Relaxed surfaces of La4TeBi3 (I4/mmm)

Miller indices refer to the conventional cell with roughly a = 6.6 Å, c = 13.2 Å. A slab's termination, or an adsorbate's site, needn't be the most stable one. Unless it was free, the lattice is the bulk crystal's, which may come from another functional.

A (001) slab (6 Bi, 8 La and 2 Te atoms), relaxed in RPBE with the first 8 atoms held:
16
Lattice="6.6825 0 0 0 6.6825 0 0 0 25.6766" pbc="T T F"
Bi 3.341 3.341 6.39
Te 0 0 6.496
La 3.341 0 6.721
La 0 3.341 6.721
La 0 0 9.927
Bi 3.341 0 9.91
Bi 0 3.341 9.91
La 3.341 3.341 9.893
Bi 0 0 13.219
Te 3.341 3.341 13.209
La 3.341 0 13.266
La 0 3.341 13.266
La 3.341 3.341 16.433
La 0 0 16.461
Bi 3.341 0 16.676
Bi 0 3.341 16.676

A (001) slab with OH added as an adsorbate (6 Bi, 1 H, 8 La, 1 O and 2 Te atoms), relaxed in RPBE with the first 8 atoms held:
18
Lattice="6.6825 0 0 0 6.6825 0 0 0 25.6766" pbc="T T F"
Bi 3.341 0 6.5
Bi 0 3.341 6.5
La 0 0 6.699
La 3.341 3.341 6.717
Bi 0 0 9.927
La 3.341 0 9.927
La 0 3.341 9.927
Te 3.341 3.341 9.927
Bi 3.341 0 13.246
La 0 0 13.276
Bi 0 3.341 13.262
La 3.341 3.341 13.331
La 3.341 6.681 16.464
Te 0 0.001 16.617
Bi 3.341 3.34 16.673
La 0 3.342 17.006
O 0 3.36 19.113
H 0 3.39 20.079

A (001) slab with OH added as an adsorbate (6 Bi, 1 H, 8 La, 1 O and 2 Te atoms), relaxed in RPBE with the first 8 atoms held:
18
Lattice="6.6825 0 0 0 6.6825 0 0 0 25.6766" pbc="T T F"
Bi 3.341 3.341 6.39
Te 0 0 6.496
La 3.341 0 6.721
La 0 3.341 6.721
La 0 0 9.927
Bi 3.341 0 9.91
Bi 0 3.341 9.91
La 3.341 3.341 9.893
Bi 0.002 0 13.227
Te 3.352 3.341 13.21
La 3.341 0 13.335
La 0.005 3.341 13.335
La 0 0 16.523
Bi 3.341 0 16.612
Bi 0.004 3.341 16.612
La 3.342 3.341 17.18
O 3.332 3.341 19.281
H 3.373 3.341 20.246

A (001) slab with O2H added as an adsorbate (6 Bi, 1 H, 8 La, 2 O and 2 Te atoms), relaxed in RPBE with the first 8 atoms held:
19
Lattice="6.6825 0 0 0 6.6825 0 0 0 25.6766" pbc="T T F"
Bi 3.341 0 6.5
Bi 0 3.341 6.5
La 0 0 6.699
La 3.341 3.341 6.717
Bi 0 0 9.927
La 3.341 0 9.927
La 0 3.341 9.927
Te 3.341 3.341 9.927
La 0.002 0.003 13.272
Bi 3.343 0.007 13.253
Bi 0.003 3.338 13.27
La 3.345 3.349 13.335
La 3.343 0.014 16.478
Te 0.007 6.644 16.575
Bi 3.327 3.372 16.678
La 6.671 3.297 16.974
O 6.523 2.416 19.022
O 6.344 3.852 19.391
H 5.399 3.866 19.645

A (001) slab with O2H added as an adsorbate (6 Bi, 1 H, 8 La, 2 O and 2 Te atoms), relaxed in RPBE with the first 8 atoms held:
19
Lattice="6.6825 0 0 0 6.6825 0 0 0 25.6766" pbc="T T F"
Bi 3.341 0 6.5
Bi 0 3.341 6.5
La 0 0 6.699
La 3.341 3.341 6.717
Bi 0 0 9.927
La 3.341 0 9.927
La 0 3.341 9.927
Te 3.341 3.341 9.927
La 6.677 6.662 13.247
Bi 3.318 0.034 13.281
Bi 0.047 3.307 13.299
La 3.38 3.361 13.293
Bi 3.618 3.642 16.538
Te 6.45 6.475 16.461
La 0.283 3.103 16.65
La 3.09 0.243 16.789
O 1.535 1.337 18.129
H 3.094 2.438 18.742
O 2.781 1.537 19.036

A (001) slab (6 Bi, 8 La and 2 Te atoms), relaxed in RPBE with the first 8 atoms held:
16
Lattice="6.6825 0 0 0 6.6825 0 0 0 25.6766" pbc="T T F"
Bi 3.341 0 6.5
Bi 0 3.341 6.5
La 0 0 6.699
La 3.341 3.341 6.717
Bi 0 0 9.927
La 3.341 0 9.927
La 0 3.341 9.927
Te 3.341 3.341 9.927
Bi 3.341 0.001 13.238
Bi 0 3.342 13.238
La 0 0.001 13.262
La 3.342 3.342 13.296
La 3.341 0.001 16.436
La 0 3.342 16.434
Te 0 0.001 16.68
Bi 3.341 3.343 16.788
